Relaxed surfaces of SmAuIn (P-62m)

Miller indices refer to the conventional cell with roughly a = 7.7 Å, c = 4.0 Å. A slab's termination, or an adsorbate's site, needn't be the most stable one. Unless it was free, the lattice is the bulk crystal's, which may come from another functional.

A (11-21) slab (9 Au, 9 In and 9 Sm atoms), relaxed in RPBE with the first 9 atoms held:
27
Lattice="8.9166 0 0 -1.5413 8.7824 0 0 0 22.617" pbc="T T F"
Au 8.348 2.862 10.593
Au 1.376 8.717 10.593
Sm 5.956 0.798 10.858
Sm -0.244 6.004 10.858
In 5.753 4.135 11.325
In 3.079 6.381 11.325
Sm 2.47 2.941 11.493
In 0.323 0.384 11.991
Au 5.834 6.947 12.024
Au 6.359 0.686 7.937
Au -0.423 6.382 7.937
In 3.622 1.845 8.234
Sm 6.754 3.721 8.179
In 1.191 3.886 8.234
Sm 2.498 7.296 8.179
Sm 0.495 0.589 8.693
In 5.712 6.802 8.958
Au 3.862 4.598 9.107
Au 4.78 2.117 13.444
Au 1.259 5.074 13.444
Sm 7.83 3.016 13.725
Sm 1.617 8.233 13.725
Sm 4.332 5.158 14.131
In 7.569 6.301 14.43
In 4.898 8.544 14.43
Au 0.339 0.404 14.833
In 2.165 2.578 14.863

A (11-21) slab (9 Au, 9 In and 9 Sm atoms), relaxed in RPBE with the first 15 atoms held:
27
Lattice="8.9166 0 0 -1.5413 8.7824 0 0 0 22.617" pbc="T T F"
Au 6.359 0.686 6.687
Au -0.423 6.382 6.687
Sm 6.754 3.721 6.929
Sm 2.498 7.296 6.929
In 3.622 1.845 6.984
In 1.191 3.886 6.984
Sm 0.495 0.589 7.443
In 5.712 6.802 7.708
Au 3.862 4.598 7.857
Au 8.348 2.862 9.343
Au 1.376 8.717 9.343
Sm 5.956 0.798 9.608
Sm -0.244 6.004 9.608
In 5.753 4.135 10.075
In 3.079 6.381 10.075
Sm 2.483 2.957 10.149
In 0.301 0.359 10.725
Au 5.846 6.962 10.661
Au 4.764 2.11 12.168
Au 1.254 5.057 12.168
Sm 7.822 3.005 12.463
Sm 1.608 8.224 12.463
Sm 4.33 5.156 12.85
In 7.549 6.291 13.125
In 4.892 8.523 13.125
Au 0.329 0.392 13.56
In 2.16 2.572 13.556

A (11-21) slab (9 Au, 9 In and 9 Sm atoms), relaxed in RPBE with the first 14 atoms held:
27
Lattice="8.9166 0 0 -1.5413 8.7824 0 0 0 22.617" pbc="T T F"
Au 0.339 0.404 6.534
In 2.165 2.578 6.504
In 7.569 6.301 6.937
In 4.898 8.544 6.937
Sm 4.332 5.158 7.237
Sm 7.83 3.016 7.642
Sm 1.617 8.233 7.642
Au 4.78 2.117 7.923
Au 1.259 5.074 7.923
Au 5.834 6.947 9.343
In 0.323 0.384 9.376
Sm 2.47 2.941 9.874
In 5.753 4.135 10.042
In 3.079 6.381 10.042
Sm 5.955 0.777 10.436
Sm -0.264 5.999 10.436
Au 8.355 2.872 10.742
Au 1.385 8.725 10.742
Au 3.86 4.597 12.255
In 5.711 6.801 12.395
Sm 0.497 0.591 12.654
In 3.628 1.841 13.114
In 1.186 3.891 13.114
Sm 6.763 3.719 13.166
Sm 2.494 7.304 13.166
Au 6.359 0.687 13.38
Au -0.422 6.382 13.38

A (11-21) slab with H added as an adsorbate (9 Au, 1 H, 9 In and 9 Sm atoms), relaxed in RPBE with the first 14 atoms held:
28
Lattice="8.9166 0 0 -1.5413 8.7824 0 0 0 22.617" pbc="T T F"
Au 0.339 0.404 6.534
In 2.165 2.578 6.504
In 7.569 6.301 6.937
In 4.898 8.544 6.937
Sm 4.332 5.158 7.237
Sm 7.83 3.016 7.642
Sm 1.617 8.233 7.642
Au 4.78 2.117 7.923
Au 1.259 5.074 7.923
Au 5.834 6.947 9.343
In 0.323 0.384 9.376
Sm 2.47 2.941 9.874
In 5.753 4.135 10.042
In 3.079 6.381 10.042
Sm 5.984 0.776 10.427
Sm -0.262 5.997 10.433
Au 8.377 2.869 10.721
Au 1.397 8.728 10.712
Au 3.869 4.666 12.261
In 5.735 6.831 12.423
Sm 0.597 0.572 12.727
In 3.712 1.913 13.055
Sm 6.807 3.746 13.145
In 1.186 3.924 13.081
Sm 2.446 7.369 13.191
Au 6.397 0.693 13.351
Au -0.459 6.334 13.441
H 0.329 7.884 14.186

A (11-21) slab with H added as an adsorbate (9 Au, 1 H, 9 In and 9 Sm atoms), relaxed in RPBE with the first 15 atoms held:
28
Lattice="8.9166 0 0 -1.5413 8.7824 0 0 0 22.617" pbc="T T F"
Au 6.359 0.686 6.687
Au -0.423 6.382 6.687
Sm 6.754 3.721 6.929
Sm 2.498 7.296 6.929
In 3.622 1.845 6.984
In 1.191 3.886 6.984
Sm 0.495 0.589 7.443
In 5.712 6.802 7.708
Au 3.862 4.598 7.857
Au 8.348 2.862 9.343
Au 1.376 8.717 9.343
Sm 5.956 0.798 9.608
Sm -0.244 6.004 9.608
In 5.753 4.135 10.075
In 3.079 6.381 10.075
Sm 2.492 2.94 10.143
In 0.345 0.356 10.733
Au 5.826 6.983 10.698
Au 4.772 2.116 12.182
Au 1.251 5.013 12.15
Sm 7.842 3.011 12.476
Sm 1.673 8.165 12.506
Sm 4.313 5.187 12.87
In 5.046 8.671 13.039
In 7.554 6.31 13.131
Au 0.442 0.38 13.582
In 2.2 2.57 13.586
H 3.506 7.245 13.605

A (11-21) slab with H added as an adsorbate (9 Au, 1 H, 9 In and 9 Sm atoms), relaxed in RPBE with the first 15 atoms held:
28
Lattice="8.9166 0 0 -1.5413 8.7824 0 0 0 22.617" pbc="T T F"
Au 6.359 0.686 6.687
Au -0.423 6.382 6.687
Sm 6.754 3.721 6.929
Sm 2.498 7.296 6.929
In 3.622 1.845 6.984
In 1.191 3.886 6.984
Sm 0.495 0.589 7.443
In 5.712 6.802 7.708
Au 3.862 4.598 7.857
Au 8.348 2.862 9.343
Au 1.376 8.717 9.343
Sm 5.956 0.798 9.608
Sm -0.244 6.004 9.608
In 5.753 4.135 10.075
In 3.079 6.381 10.075
Sm 2.476 2.975 10.159
In 0.328 0.368 10.75
Au 5.855 6.97 10.667
Au 4.808 2.163 12.159
Au 1.298 5.116 12.291
Sm 7.922 3.085 12.418
Sm 1.688 8.248 12.518
Sm 4.377 5.254 12.886
In 7.579 6.366 13.144
In 5.039 8.645 13.077
H 2.462 6.323 13.456
Au 0.434 0.465 13.585
In 2.261 2.597 13.569
